Relaxed structures from a DFT study of interstitial H near the interface of pseudomorphic Al0.25Ga0.75N on GaN(0001)

They can include metastable forms and reference structures, such as a clean host or a free molecule. Learned potentials proposed many of the starting structures, and made any amorphous part.

A periodic cell (Al20Ga140HN160, net moment 1 μB), relaxed in r2SCAN:
321
Lattice="12.7344 0 0 0 11.0283 0 0 0 25.7721" pbc="T T T"
N -0.001 1.841 0.717
N 3.181 1.839 0.672
N 6.365 1.841 0.72
N 9.55 1.839 0.675
N 1.589 4.595 0.714
N 4.774 4.595 0.718
N 7.956 4.596 0.721
N 11.144 4.595 0.717
N 3.182 7.355 0.714
N 6.366 7.352 0.674
N 9.55 7.354 0.719
N 12.733 7.353 0.669
N 1.592 10.109 0.715
N 4.772 10.109 0.721
N 7.959 10.108 0.72
N 11.14 10.109 0.72
Ga 1.595 0.922 1.343
Ga 4.768 0.923 1.345
Ga 7.963 0.923 1.345
Ga 11.137 0.923 1.345
Ga 3.181 3.671 1.343
Ga 9.55 3.671 1.345
Ga 1.585 6.437 1.34
Ga 4.778 6.437 1.344
Ga 7.952 6.437 1.347
Ga 11.148 6.437 1.343
Ga 0 9.184 1.343
Ga 6.365 9.184 1.345
Ga -0.001 3.677 1.355
Ga 6.365 3.677 1.357
Ga 3.181 9.19 1.355
Ga 9.55 9.19 1.357
N 1.592 0.921 3.296
N 4.772 0.921 3.297
N 7.96 0.921 3.298
N 11.139 0.921 3.297
N -0.001 3.677 3.303
N 3.182 3.675 3.296
N 6.366 3.676 3.305
N 9.55 3.674 3.297
N 1.589 6.435 3.292
N 4.776 6.435 3.296
N 7.956 6.435 3.299
N 11.143 6.435 3.296
N -0.001 9.189 3.295
N 3.182 9.191 3.303
N 6.366 9.189 3.298
N 9.55 9.191 3.305
Ga -0.001 1.838 3.933
Ga 3.182 1.839 3.936
Ga 6.366 1.838 3.935
Ga 9.55 1.839 3.938
Ga 1.591 4.597 3.931
Ga 4.773 4.596 3.933
Ga 7.959 4.596 3.934
Ga 11.141 4.596 3.933
Ga 0 7.353 3.935
Ga 3.182 7.352 3.931
Ga 6.365 7.353 3.937
Ga 9.55 7.352 3.933
Ga 1.59 10.11 3.932
Ga 4.775 10.11 3.934
Ga 7.957 10.111 3.935
Ga 11.143 10.11 3.934
N 3.183 1.839 5.888
N 6.367 1.838 5.889
N 9.549 1.838 5.891
N 12.733 1.838 5.886
N 1.591 4.597 5.884
N 4.774 4.596 5.887
N 7.958 4.595 5.889
N 11.141 4.596 5.887
N 0 7.353 5.886
N 3.182 7.352 5.885
N 6.365 7.354 5.889
N 9.55 7.354 5.887
N 1.59 10.11 5.884
N 4.775 10.11 5.889
N 7.957 10.111 5.889
N 11.142 10.111 5.889
Ga 1.59 0.919 6.519
Ga 4.774 0.92 6.522
Ga 7.957 0.92 6.525
Ga 11.142 0.92 6.522
Ga 0 3.677 6.519
Ga 3.181 3.678 6.519
Ga 6.365 3.676 6.522
Ga 9.55 3.676 6.523
Ga 1.591 6.434 6.52
Ga 4.772 6.434 6.519
Ga 7.958 6.434 6.517
Ga 11.142 6.434 6.519
Ga 0 9.19 6.519
Ga 3.181 9.19 6.519
Ga 6.367 9.192 6.523
Ga 9.549 9.191 6.522
N 1.591 0.918 8.473
N 4.775 0.921 8.48
N 7.958 0.92 8.485
N 11.141 0.921 8.48
N 0.001 3.678 8.475
N 3.18 3.678 8.473
N 6.365 3.675 8.483
N 9.551 3.675 8.48
N 1.591 6.434 8.475
N 4.772 6.434 8.473
N 7.958 6.434 8.471
N 11.143 6.434 8.473
N 0.001 9.19 8.473
N 3.181 9.19 8.476
N 6.368 9.191 8.48
N 9.548 9.191 8.483
Ga 0.003 1.84 9.105
Ga 3.179 1.841 9.102
Ga 6.367 1.837 9.114
Ga 9.55 1.838 9.113
Ga 1.592 4.598 9.11
Ga 4.769 4.598 9.104
Ga 7.959 4.599 9.102
Ga 11.145 4.598 9.105
Ga 6.365 7.349 9.102
Ga 9.551 7.348 9.104
Ga 0.001 7.353 9.107
Ga 3.181 7.351 9.109
Ga 1.59 10.111 9.108
Ga 4.771 10.108 9.102
Ga 7.957 10.111 9.114
Ga 11.147 10.109 9.102
N 0.004 1.84 11.062
N 3.177 1.842 11.057
N 6.367 1.835 11.088
N 9.548 1.838 11.083
N 1.593 4.598 11.069
N 4.765 4.6 11.062
N 7.96 4.603 11.059
N 11.146 4.6 11.062
N 6.364 7.346 11.057
N 9.552 7.344 11.062
N 0.001 7.353 11.063
N 3.18 7.35 11.068
N 1.588 10.112 11.068
N 4.77 10.108 11.06
N 7.955 10.113 11.088
N 11.151 10.108 11.059
Ga 1.592 0.92 11.701
Ga 4.756 0.914 11.682
Ga 7.96 0.921 11.708
Ga 11.156 0.914 11.684
Ga 0.001 3.677 11.692
Ga 3.18 3.676 11.703
Ga 6.363 3.694 11.671
Ga 9.553 3.692 11.684
Ga 1.589 6.434 11.705
Ga 4.771 6.435 11.701
Ga 7.956 6.438 11.7
Ga 11.148 6.435 11.701
Ga 0.004 9.187 11.703
Ga 3.177 9.188 11.692
Ga 6.351 9.179 11.682
Ga 9.565 9.181 11.671
N 4.716 0.927 13.646
N 11.136 0.929 13.644
N 0.002 3.676 13.644
N 6.361 3.708 13.621
N 9.557 3.669 13.644
N 6.343 9.136 13.646
N 3.179 9.19 13.643
N 9.575 9.172 13.621
N 1.621 0.935 13.666
N 3.182 3.639 13.668
N 1.56 6.451 13.669
N 4.798 6.452 13.666
N 7.927 6.455 13.667
N 11.18 6.453 13.666
N 0.002 9.154 13.668
N 7.99 0.938 13.758
Ga 6.283 1.888 14.196
Al 9.625 1.882 14.192
Ga 7.959 10.012 14.195
Ga 0.012 1.841 14.283
Al 3.168 1.84 14.27
Ga 1.591 4.597 14.284
Ga 4.762 4.607 14.284
Ga 7.96 4.602 14.277
Ga 11.155 4.605 14.283
Al 6.358 7.339 14.269
Ga 9.559 7.339 14.283
Al 0.003 7.354 14.271
Ga 3.178 7.354 14.284
Ga 1.591 10.109 14.284
Ga 4.765 10.104 14.279
Ga 11.151 10.107 14.278
Ga 7.965 0.924 16.129
N 9.6 1.868 16.105
N 3.185 1.838 16.166
N 0 1.874 16.243
N 6.338 1.891 16.19
N 1.56 4.578 16.243
N 4.807 4.577 16.243
N 7.928 4.574 16.238
N 11.173 4.579 16.243
N -0.001 7.354 16.167
N 3.183 7.39 16.243
N 6.366 7.354 16.166
N 9.55 7.39 16.242
N 1.622 10.092 16.243
N 4.746 10.093 16.239
N 7.989 10.059 16.19
N 11.107 10.095 16.239
Ga 1.598 0.922 16.848
Ga 4.762 0.917 16.849
Ga 11.146 0.917 16.849
Al 0.001 3.677 16.844
Ga 3.181 3.67 16.849
Al 6.368 3.683 16.844
Ga 9.55 3.682 16.849
Ga 1.585 6.438 16.848
Ga 4.777 6.438 16.848
Ga 7.952 6.439 16.848
Ga 11.151 6.439 16.848
Ga 0.001 9.183 16.848
Al 3.18 9.19 16.844
Ga 6.357 9.181 16.849
Al 9.556 9.189 16.843
H 7.906 0.889 18.04
N 6.366 3.669 18.736
N 12.733 3.676 18.736
N 3.185 9.193 18.735
N 9.543 9.193 18.736
N 1.623 0.937 18.805
N 4.742 0.94 18.806
N 11.103 0.941 18.805
N 3.182 3.637 18.806
N 9.55 3.633 18.805
N 7.924 6.448 18.806
N 1.557 6.454 18.805
N 4.806 6.453 18.805
N 11.175 6.454 18.805
N 6.369 9.151 18.806
N 12.729 9.155 18.805
N 7.981 0.932 19.047
Ga 0.004 1.847 19.414
Al 3.175 1.839 19.413
Ga 1.585 4.594 19.413
Ga 4.774 4.597 19.415
Ga 7.951 4.59 19.42
Ga 11.152 4.596 19.415
Al 6.363 7.345 19.414
Al 0 7.354 19.412
Ga 3.181 7.36 19.414
Ga 9.552 7.352 19.415
Ga 1.596 10.105 19.414
Ga 4.766 10.105 19.421
Ga 11.135 10.106 19.419
Ga 6.307 1.877 19.48
Al 9.595 1.865 19.466
Ga 7.962 10.039 19.48
N 3.182 1.837 21.3
N 9.557 1.843 21.334
N 6.365 7.353 21.3
N 12.733 7.353 21.299
N 6.355 1.883 21.411
N 12.732 1.876 21.37
N 1.557 4.576 21.369
N 4.807 4.577 21.37
N 7.923 4.575 21.375
N 11.173 4.577 21.37
N 3.182 7.391 21.369
N 9.55 7.391 21.371
N 1.623 10.091 21.369
N 4.742 10.091 21.374
N 7.99 10.078 21.411
N 11.105 10.091 21.374
Ga 1.596 0.923 21.979
Ga 4.756 0.92 21.998
Ga 7.964 0.923 22
Ga 11.143 0.92 21.995
Al -0.001 3.676 21.979
Ga 3.181 3.669 21.979
Al 6.363 3.686 21.998
Ga 9.551 3.678 21.995
Ga 1.583 6.437 21.977
Ga 4.778 6.438 21.979
Ga 7.95 6.439 21.982
Ga 11.15 6.438 21.979
Ga 0 9.182 21.979
Al 3.18 9.19 21.979
Ga 6.357 9.175 21.998
Al 9.556 9.184 21.998
N 1.625 0.94 23.932
N 4.736 0.938 23.944
N 7.992 0.94 23.945
N 11.108 0.938 23.942
N 3.182 3.636 23.932
N 9.549 3.639 23.942
N 6.366 3.681 23.882
N 12.732 3.676 23.868
N 1.555 6.454 23.93
N 4.809 6.454 23.932
N 7.923 6.455 23.934
N 11.177 6.454 23.932
N 6.362 9.149 23.945
N -0.001 9.15 23.932
N 3.182 9.191 23.869
N 9.553 9.189 23.881
Ga 0.001 1.844 24.542
Ga 6.364 1.845 24.546
Ga 1.586 4.594 24.537
Ga 4.775 4.595 24.543
Ga 7.954 4.596 24.547
Ga 11.148 4.595 24.542
Al -0.001 7.353 24.546
Ga 3.181 7.357 24.538
Ga 9.551 7.354 24.544
Ga 1.594 10.108 24.538
Ga 4.766 10.105 24.547
Ga 7.962 10.105 24.546
Ga 11.141 10.106 24.546
Al 3.18 1.84 24.551
Al 9.551 1.839 24.553
Al 6.365 7.35 24.552

A periodic cell (Al20Ga140HN160, charge +1), relaxed in r2SCAN:
321
Lattice="12.7344 0 0 0 11.0283 0 0 0 25.7721" pbc="T T T"
N 3.182 1.838 0.671
N 6.365 1.841 0.716
N 9.549 1.839 0.672
N 12.732 1.84 0.719
N 1.588 4.595 0.718
N 4.776 4.594 0.715
N 7.956 4.595 0.717
N 11.142 4.594 0.718
N 3.182 7.354 0.717
N 6.366 7.352 0.67
N 9.548 7.354 0.717
N 12.732 7.352 0.673
N 1.591 10.109 0.717
N 4.772 10.109 0.716
N 7.959 10.109 0.717
N 11.139 10.108 0.718
Ga 1.595 0.922 1.345
Ga 4.768 0.923 1.344
Ga 7.962 0.923 1.344
Ga 11.135 0.922 1.345
Ga 3.182 3.671 1.344
Ga 9.549 3.67 1.346
Ga 1.585 6.437 1.345
Ga 4.779 6.437 1.343
Ga 7.951 6.437 1.345
Ga 11.145 6.437 1.345
Ga 6.365 9.184 1.344
Ga 12.732 9.185 1.345
Ga 6.365 3.677 1.356
Ga 12.732 3.676 1.357
Ga 3.182 9.191 1.355
Ga 9.548 9.19 1.357
N 1.591 0.921 3.298
N 4.771 0.921 3.297
N 7.958 0.921 3.298
N 11.138 0.921 3.299
N 3.181 3.675 3.298
N 6.365 3.677 3.305
N 9.548 3.675 3.299
N 12.731 3.677 3.306
N 1.587 6.435 3.298
N 4.775 6.435 3.297
N 7.954 6.435 3.299
N 11.141 6.435 3.299
N 3.181 9.191 3.305
N 6.365 9.189 3.298
N 9.548 9.191 3.306
N 12.731 9.189 3.298
Ga 3.181 1.839 3.937
Ga 6.365 1.838 3.935
Ga 9.548 1.839 3.939
Ga 12.732 1.838 3.935
Ga 1.59 4.596 3.935
Ga 4.772 4.596 3.935
Ga 7.957 4.596 3.936
Ga 11.139 4.596 3.936
Ga 3.181 7.352 3.934
Ga 6.364 7.353 3.938
Ga 9.548 7.352 3.936
Ga 12.731 7.353 3.938
Ga 1.588 10.11 3.934
Ga 4.774 10.111 3.934
Ga 7.955 10.111 3.935
Ga 11.14 10.11 3.935
N 3.181 1.839 5.891
N 6.365 1.839 5.891
N 9.548 1.84 5.894
N 12.731 1.839 5.891
N 1.589 4.596 5.89
N 4.772 4.596 5.89
N 7.957 4.596 5.892
N 11.139 4.596 5.892
N 3.18 7.353 5.889
N 6.364 7.353 5.892
N 9.547 7.353 5.892
N 12.73 7.353 5.892
N 1.588 10.11 5.889
N 4.773 10.111 5.889
N 7.956 10.111 5.891
N 11.139 10.111 5.891
Ga 1.588 0.92 6.522
Ga 4.773 0.92 6.523
Ga 7.955 0.92 6.525
Ga 11.139 0.92 6.525
Ga 3.18 3.678 6.523
Ga 6.364 3.677 6.525
Ga 9.547 3.678 6.526
Ga 12.731 3.677 6.524
Ga 1.589 6.434 6.523
Ga 4.772 6.435 6.523
Ga 7.956 6.434 6.525
Ga 11.139 6.434 6.525
Ga 3.18 9.191 6.522
Ga 6.364 9.192 6.524
Ga 9.547 9.191 6.524
Ga 12.731 9.192 6.523
N 1.588 0.92 8.479
N 4.772 0.921 8.479
N 7.956 0.921 8.482
N 11.138 0.92 8.483
N 3.18 3.678 8.479
N 6.364 3.678 8.485
N 9.546 3.678 8.485
N 12.73 3.678 8.484
N 1.588 6.435 8.479
N 4.771 6.435 8.48
N 7.955 6.434 8.483
N 11.138 6.434 8.482
N 3.18 9.192 8.481
N 6.364 9.193 8.48
N 9.547 9.191 8.484
N 12.73 9.191 8.48
Ga 3.18 1.839 9.108
Ga 6.363 1.838 9.112
Ga 9.547 1.839 9.113
Ga 12.732 1.837 9.111
Ga 1.589 4.598 9.11
Ga 4.77 4.598 9.11
Ga 7.956 4.598 9.115
Ga 11.138 4.597 9.114
Ga 3.179 7.353 9.11
Ga 6.362 7.355 9.109
Ga 9.547 7.353 9.113
Ga 12.731 7.353 9.109
Ga 1.587 10.111 9.111
Ga 4.772 10.112 9.111
Ga 7.954 10.112 9.112
Ga 11.14 10.11 9.112
N 3.18 1.839 11.064
N 6.364 1.838 11.074
N 9.548 1.84 11.075
N 12.732 1.835 11.071
N 1.59 4.599 11.069
N 4.768 4.6 11.07
N 7.957 4.599 11.081
N 11.136 4.597 11.079
N 3.178 7.353 11.069
N 6.361 7.357 11.067
N 9.546 7.352 11.075
N 12.729 7.352 11.066
N 1.585 10.112 11.07
N 4.772 10.114 11.07
N 7.953 10.114 11.073
N 11.141 10.11 11.073
Ga 1.591 0.92 11.702
Ga 4.768 0.922 11.703
Ga 7.955 0.922 11.705
Ga 11.142 0.918 11.701
Ga 0.001 3.675 11.688
Ga 3.178 3.674 11.697
Ga 6.357 3.677 11.69
Ga 9.547 3.676 11.703
Ga 1.586 6.437 11.701
Ga 4.769 6.438 11.701
Ga 7.95 6.442 11.701
Ga 11.14 6.437 11.703
Ga 3.179 9.193 11.692
Ga 6.361 9.195 11.701
Ga 9.545 9.193 11.693
Ga 12.732 9.188 11.702
N 0.002 3.673 13.642
N 6.357 3.681 13.646
N 3.179 9.194 13.643
N 9.543 9.191 13.647
N 1.621 0.936 13.668
N 4.741 0.943 13.668
N 7.987 0.942 13.676
N 11.114 0.933 13.668
N 3.178 3.64 13.66
N 9.547 3.642 13.69
N 1.555 6.453 13.666
N 4.797 6.457 13.665
N 7.916 6.457 13.672
N 11.166 6.45 13.674
N 6.361 9.166 13.665
N 12.732 9.151 13.667
Ga 7.95 4.6 14.236
Ga 0.003 1.835 14.276
Al 3.179 1.841 14.266
Ga 6.36 1.842 14.278
Al 9.554 1.829 14.253
Ga 1.595 4.6 14.268
Ga 4.758 4.604 14.27
Ga 11.152 4.596 14.258
Ga 3.175 7.359 14.279
Al 6.349 7.368 14.26
Ga 9.543 7.354 14.277
Al 12.732 7.351 14.268
Ga 1.588 10.109 14.279
Ga 4.767 10.116 14.277
Ga 7.952 10.112 14.281
Ga 11.142 10.1 14.269
N 3.177 1.844 16.165
N 9.577 1.782 16.159
N 0.001 1.872 16.245
N 6.361 1.884 16.242
N 1.579 4.591 16.229
N 4.75 4.597 16.23
N 11.243 4.582 16.23
N 7.707 4.705 16.202
N 12.726 7.34 16.166
N 3.168 7.401 16.238
N 6.323 7.399 16.156
N 9.54 7.385 16.241
N 1.615 10.091 16.239
N 4.728 10.108 16.237
N 7.985 10.1 16.244
N 11.117 10.056 16.232
Ga 1.606 0.914 16.849
Ga 4.755 0.924 16.848
Al 0.081 3.675 16.843
Ga 3.167 3.67 16.849
Al 6.24 3.667 16.847
H 8.377 4.303 16.849
Ga 1.585 6.443 16.848
Ga 4.756 6.453 16.846
Ga 0.01 9.164 16.848
Al 3.176 9.197 16.843
Ga 6.344 9.216 16.848
Al 9.544 9.192 16.843
Ga 11.188 0.84 16.851
Ga 7.947 0.923 16.86
Ga 11.143 6.449 16.86
Ga 7.898 6.554 16.854
Ga 9.995 3.411 16.967
N 0.002 3.675 18.731
N 6.361 3.676 18.726
N 3.18 9.193 18.734
N 9.547 9.19 18.733
N 1.624 0.938 18.804
N 4.74 0.941 18.803
N 7.989 0.94 18.808
N 11.111 0.932 18.802
N 3.181 3.638 18.805
N 9.573 3.622 18.804
N 1.556 6.451 18.804
N 4.803 6.455 18.801
N 7.92 6.456 18.797
N 11.172 6.452 18.808
N -0.001 9.15 18.803
N 6.362 9.156 18.803
Ga 0.006 1.841 19.421
Al 3.182 1.838 19.416
Ga 6.36 1.843 19.419
Al 9.547 1.805 19.441
Ga 1.593 4.596 19.423
Ga 4.772 4.6 19.42
Ga 7.938 4.598 19.407
Ga 11.178 4.612 19.447
Al 0.003 7.354 19.417
Ga 3.179 7.364 19.416
Al 6.355 7.358 19.417
Ga 9.548 7.363 19.42
Ga 1.597 10.105 19.417
Ga 4.763 10.108 19.418
Ga 7.959 10.101 19.418
Ga 11.137 10.094 19.422
N 3.182 1.838 21.3
N 9.551 1.835 21.309
N 6.365 7.352 21.299
N 12.732 7.351 21.3
N 6.366 1.876 21.368
N 12.732 1.876 21.37
N 1.558 4.576 21.372
N 4.808 4.577 21.368
N 7.931 4.572 21.351
N 11.177 4.576 21.38
N 3.181 7.391 21.369
N 9.549 7.389 21.369
N 1.622 10.09 21.369
N 4.74 10.091 21.37
N 7.99 10.09 21.369
N 11.108 10.088 21.371
Ga 1.599 0.922 21.982
Ga 4.766 0.923 21.982
Ga 7.96 0.919 21.986
Ga 11.139 0.919 21.988
Al 0.004 3.673 21.988
Ga 3.184 3.667 21.983
Al 6.366 3.675 21.977
Ga 9.55 3.666 21.986
Ga 1.584 6.438 21.983
Ga 4.779 6.439 21.982
Ga 7.95 6.437 21.979
Ga 11.149 6.443 21.988
Ga 0 9.182 21.983
Al 3.181 9.191 21.981
Ga 6.364 9.183 21.981
Al 9.547 9.19 21.983
N 1.625 0.939 23.932
N 4.739 0.94 23.932
N 7.992 0.939 23.934
N 11.107 0.938 23.935
N 3.183 3.636 23.932
N 9.549 3.636 23.932
N -0.001 3.675 23.873
N 6.368 3.677 23.865
N 1.555 6.453 23.933
N 4.808 6.454 23.931
N 7.922 6.451 23.928
N 11.175 6.454 23.935
N 6.365 9.15 23.931
N 12.732 9.15 23.933
N 3.182 9.191 23.869
N 9.548 9.19 23.87
Ga 0 1.842 24.544
Al 3.182 1.838 24.549
Ga 6.365 1.844 24.54
Al 9.549 1.837 24.55
Ga 1.588 4.593 24.542
Ga 4.779 4.593 24.539
Ga 7.953 4.593 24.542
Ga 11.146 4.593 24.543
Ga 3.182 7.357 24.541
Al 6.365 7.352 24.547
Ga 9.548 7.357 24.542
Ga 1.594 10.107 24.541
Ga 4.769 10.107 24.54
Ga 7.96 10.106 24.542
Ga 11.137 10.105 24.543
Al -0.001 7.353 24.55

A periodic cell (Al20Ga140HN160, charge -1), relaxed in r2SCAN:
321
Lattice="12.7344 0 0 0 11.0283 0 0 0 25.7721" pbc="T T T"
N 0.005 1.836 0.723
N 3.188 1.835 0.672
N 6.371 1.838 0.717
N 9.555 1.835 0.67
N 1.596 4.591 0.72
N 4.782 4.591 0.714
N 7.962 4.591 0.713
N 11.148 4.591 0.716
N 0.005 7.349 0.675
N 6.372 7.348 0.668
N 3.188 7.351 0.717
N 9.553 7.35 0.717
N 1.598 10.105 0.718
N 4.778 10.105 0.715
N 7.964 10.104 0.718
N 11.145 10.103 0.72
Ga 1.602 0.918 1.343
Ga 4.775 0.919 1.341
Ga 7.968 0.919 1.339
Ga 11.14 0.918 1.341
Ga 3.189 3.667 1.341
Ga 9.554 3.667 1.339
Ga 1.591 6.433 1.343
Ga 4.785 6.433 1.339
Ga 7.957 6.432 1.34
Ga 11.151 6.432 1.34
Ga 0.004 9.181 1.344
Ga 6.37 9.18 1.339
Ga 0.004 3.673 1.353
Ga 6.372 3.674 1.352
Ga 3.188 9.187 1.353
Ga 9.553 9.186 1.354
N 1.594 0.919 3.297
N 4.774 0.919 3.294
N 7.961 0.92 3.293
N 11.14 0.919 3.296
N 0 3.675 3.303
N 3.184 3.673 3.295
N 6.367 3.676 3.302
N 9.55 3.673 3.294
N 1.59 6.434 3.296
N 4.777 6.434 3.294
N 7.957 6.433 3.294
N 11.144 6.433 3.295
N 0 9.187 3.297
N 3.183 9.19 3.302
N 6.367 9.187 3.293
N 9.551 9.189 3.304
Ga -0.001 1.837 3.934
Ga 3.183 1.837 3.936
Ga 6.367 1.837 3.932
Ga 9.55 1.838 3.936
Ga 1.592 4.595 3.933
Ga 4.774 4.595 3.932
Ga 7.96 4.595 3.933
Ga 11.141 4.595 3.933
Ga -0.001 7.352 3.937
Ga 3.183 7.351 3.932
Ga 6.367 7.352 3.935
Ga 9.55 7.35 3.933
Ga 1.591 10.109 3.935
Ga 4.776 10.109 3.932
Ga 7.957 10.11 3.931
Ga 11.143 10.109 3.934
N 3.178 1.84 5.886
N 6.363 1.839 5.885
N 9.547 1.841 5.887
N 12.73 1.84 5.887
N 1.586 4.598 5.886
N 4.77 4.597 5.885
N 7.955 4.598 5.886
N 11.137 4.597 5.885
N 3.177 7.354 5.884
N 6.363 7.355 5.886
N 9.547 7.354 5.886
N 12.73 7.354 5.888
N 1.587 10.111 5.887
N 4.77 10.111 5.884
N 7.955 10.112 5.883
N 11.139 10.112 5.887
Ga 1.586 0.92 6.525
Ga 4.77 0.921 6.522
Ga 7.955 0.921 6.523
Ga 11.138 0.921 6.526
Ga 3.176 3.678 6.522
Ga 6.362 3.678 6.523
Ga 9.546 3.679 6.525
Ga 12.728 3.678 6.526
Ga 1.586 6.435 6.525
Ga 4.769 6.436 6.52
Ga 7.954 6.436 6.524
Ga 11.138 6.434 6.524
Ga 3.178 9.192 6.525
Ga 6.363 9.195 6.522
Ga 9.546 9.194 6.523
Ga 12.729 9.192 6.527
N 1.583 0.922 8.476
N 4.765 0.923 8.472
N 7.954 0.924 8.473
N 11.134 0.924 8.478
N 3.17 3.679 8.472
N 6.357 3.681 8.477
N 9.541 3.681 8.477
N 12.723 3.68 8.48
N 1.582 6.437 8.477
N 4.763 6.44 8.469
N 7.95 6.44 8.476
N 11.135 6.435 8.475
N 3.174 9.194 8.479
N 6.359 9.2 8.473
N 9.543 9.198 8.476
N 12.726 9.194 8.479
Ga 3.174 1.842 9.112
Ga 6.359 1.837 9.107
Ga 9.542 1.844 9.118
Ga 12.726 1.841 9.117
Ga 1.581 4.6 9.117
Ga 4.759 4.603 9.105
Ga 7.951 4.601 9.114
Ga 11.131 4.6 9.12
Ga 3.173 7.356 9.117
Ga 6.353 7.361 9.104
Ga 9.546 7.359 9.11
Ga 12.725 7.355 9.117
Ga 1.582 10.114 9.118
Ga 4.766 10.115 9.115
Ga 7.951 10.116 9.116
Ga 11.136 10.115 9.119
N 3.171 1.843 11.062
N 6.356 1.832 11.056
N 9.541 1.848 11.07
N 12.725 1.84 11.069
N 1.576 4.602 11.069
N 4.747 4.609 11.053
N 7.943 4.608 11.069
N 11.123 4.601 11.075
N 3.167 7.356 11.07
N 6.344 7.37 11.05
N 9.548 7.363 11.059
N 12.72 7.356 11.068
N 1.577 10.115 11.072
N 4.762 10.119 11.068
N 7.948 10.121 11.07
N 11.136 10.118 11.073
Ga 1.582 0.925 11.713
Ga 4.761 0.927 11.709
Ga 7.951 0.93 11.715
Ga 11.133 0.928 11.715
Ga 3.165 3.68 11.707
Ga 6.335 3.676 11.663
Ga 9.532 3.684 11.722
Ga 12.718 3.679 11.704
Ga 1.576 6.438 11.714
Ga 4.763 6.442 11.707
Ga 11.13 6.438 11.716
Ga 7.942 6.464 11.678
Ga 3.172 9.196 11.701
Ga 6.354 9.203 11.708
Ga 9.541 9.2 11.702
Ga 12.723 9.192 11.715
N 6.31 3.67 13.592
N 12.714 3.674 13.647
N 7.905 6.509 13.619
N 3.172 9.196 13.648
N 9.54 9.204 13.65
N 1.613 0.938 13.673
N 4.73 0.947 13.667
N 11.106 0.946 13.671
N 7.983 0.954 13.677
N 3.157 3.643 13.662
N 9.506 3.664 13.698
N 1.545 6.453 13.672
N 4.79 6.461 13.667
N 11.156 6.45 13.677
N 6.353 9.182 13.664
N 12.724 9.153 13.673
Ga 7.873 4.648 14.178
Al 3.17 1.845 14.275
Al 9.547 1.847 14.295
Ga 12.728 1.841 14.297
Ga 6.355 1.853 14.278
Ga 1.571 4.596 14.289
Ga 4.745 4.602 14.284
Ga 11.125 4.593 14.31
Al 12.718 7.35 14.283
Ga 3.166 7.359 14.29
Al 6.342 7.382 14.269
Ga 9.534 7.361 14.28
Ga 1.581 10.11 14.291
Ga 4.76 10.124 14.288
Ga 7.95 10.125 14.296
Ga 11.135 10.114 14.291
N 7.456 4.855 16.043
N 3.175 1.839 16.171
N 9.62 1.752 16.18
N 6.366 1.898 16.24
N 1.563 4.58 16.243
N 4.695 4.591 16.241
N 12.722 7.337 16.177
N 3.159 7.401 16.246
N 6.298 7.448 16.161
N 9.533 7.383 16.242
N 11.127 10.048 16.247
N 1.617 10.084 16.25
N 4.72 10.124 16.245
N 0.018 1.859 16.259
N 11.278 4.57 16.253
N 7.985 10.11 16.256
H 8.317 4.343 16.427
Ga 4.764 0.939 16.85
Al 6.231 3.694 16.834
Ga 4.758 6.452 16.839
Ga 7.876 6.55 16.84
Al 3.178 9.196 16.848
Al 9.548 9.191 16.846
Ga 1.608 0.907 16.858
Ga 11.182 0.858 16.866
Ga 7.983 0.952 16.861
Al 0.055 3.662 16.862
Ga 3.142 3.663 16.863
Ga 1.575 6.431 16.852
Ga 11.134 6.413 16.861
Ga 0.007 9.155 16.855
Ga 6.342 9.24 16.856
Ga 9.772 3.543 16.973
N 6.378 3.677 18.721
N 3.192 9.188 18.742
N 9.558 9.18 18.741
N 1.641 0.928 18.819
N 4.755 0.941 18.811
N 8.011 0.938 18.823
N 11.137 0.908 18.828
N 3.195 3.63 18.823
N 0.033 3.662 18.756
N 1.568 6.443 18.815
N 7.928 6.448 18.796
N 11.186 6.44 18.822
N 4.813 6.452 18.803
N 0.015 9.136 18.816
N 6.37 9.156 18.816
N 9.641 3.588 18.938
Ga 0.017 1.832 19.43
Al 3.196 1.832 19.421
Ga 6.384 1.846 19.41
Ga 1.607 4.586 19.43
Ga 4.793 4.594 19.414
Ga 7.995 4.57 19.375
Al 0.011 7.342 19.419
Al 6.369 7.35 19.411
Ga 9.557 7.346 19.411
Ga 3.19 7.356 19.413
Ga 1.606 10.098 19.419
Ga 4.775 10.108 19.418
Ga 7.972 10.1 19.415
Ga 11.151 10.08 19.424
Al 9.583 1.793 19.465
Ga 11.202 4.59 19.465
N 3.195 1.831 21.31
N 9.565 1.806 21.344
N 0.012 7.345 21.309
N 6.375 7.345 21.3
N 0.013 1.868 21.39
N 6.38 1.871 21.372
N 1.575 4.569 21.387
N 4.822 4.571 21.373
N 7.941 4.566 21.353
N 11.206 4.578 21.416
N 3.193 7.385 21.374
N 9.559 7.381 21.373
N 1.634 10.083 21.379
N 4.75 10.086 21.377
N 7.999 10.079 21.376
N 11.121 10.073 21.383
Ga 1.612 0.915 21.984
Ga 4.781 0.919 21.978
Ga 7.97 0.908 21.989
Ga 11.155 0.904 21.996
Al 0.02 3.667 21.999
Ga 3.2 3.662 21.98
Al 6.384 3.672 21.97
Ga 9.566 3.658 21.966
Ga 1.596 6.431 21.982
Ga 4.791 6.431 21.975
Ga 7.961 6.423 21.967
Ga 11.16 6.437 21.991
Ga 0.012 9.172 21.982
Al 3.193 9.184 21.98
Ga 6.375 9.174 21.975
Al 9.557 9.179 21.98
N 1.637 0.932 23.94
N 4.749 0.934 23.935
N 7.998 0.931 23.943
N 11.12 0.929 23.949
N 3.195 3.63 23.937
N 9.559 3.629 23.931
N 0.014 3.667 23.887
N 6.377 3.671 23.865
N 1.565 6.448 23.939
N 4.817 6.448 23.933
N 7.931 6.446 23.928
N 11.185 6.452 23.945
N 0.009 9.143 23.939
N 6.374 9.143 23.933
N 3.192 9.184 23.872
N 9.557 9.184 23.873
Ga 0.011 1.834 24.546
Al 3.193 1.833 24.547
Ga 6.374 1.839 24.537
Al 9.558 1.832 24.543
Ga 1.6 4.588 24.541
Ga 4.79 4.588 24.534
Ga 7.965 4.587 24.532
Ga 11.153 4.587 24.534
Al 6.375 7.346 24.541
Ga 3.192 7.352 24.537
Ga 9.555 7.351 24.537
Ga 1.604 10.101 24.539
Ga 4.78 10.102 24.535
Ga 7.968 10.1 24.538
Ga 11.146 10.097 24.542
Al 0.008 7.347 24.551
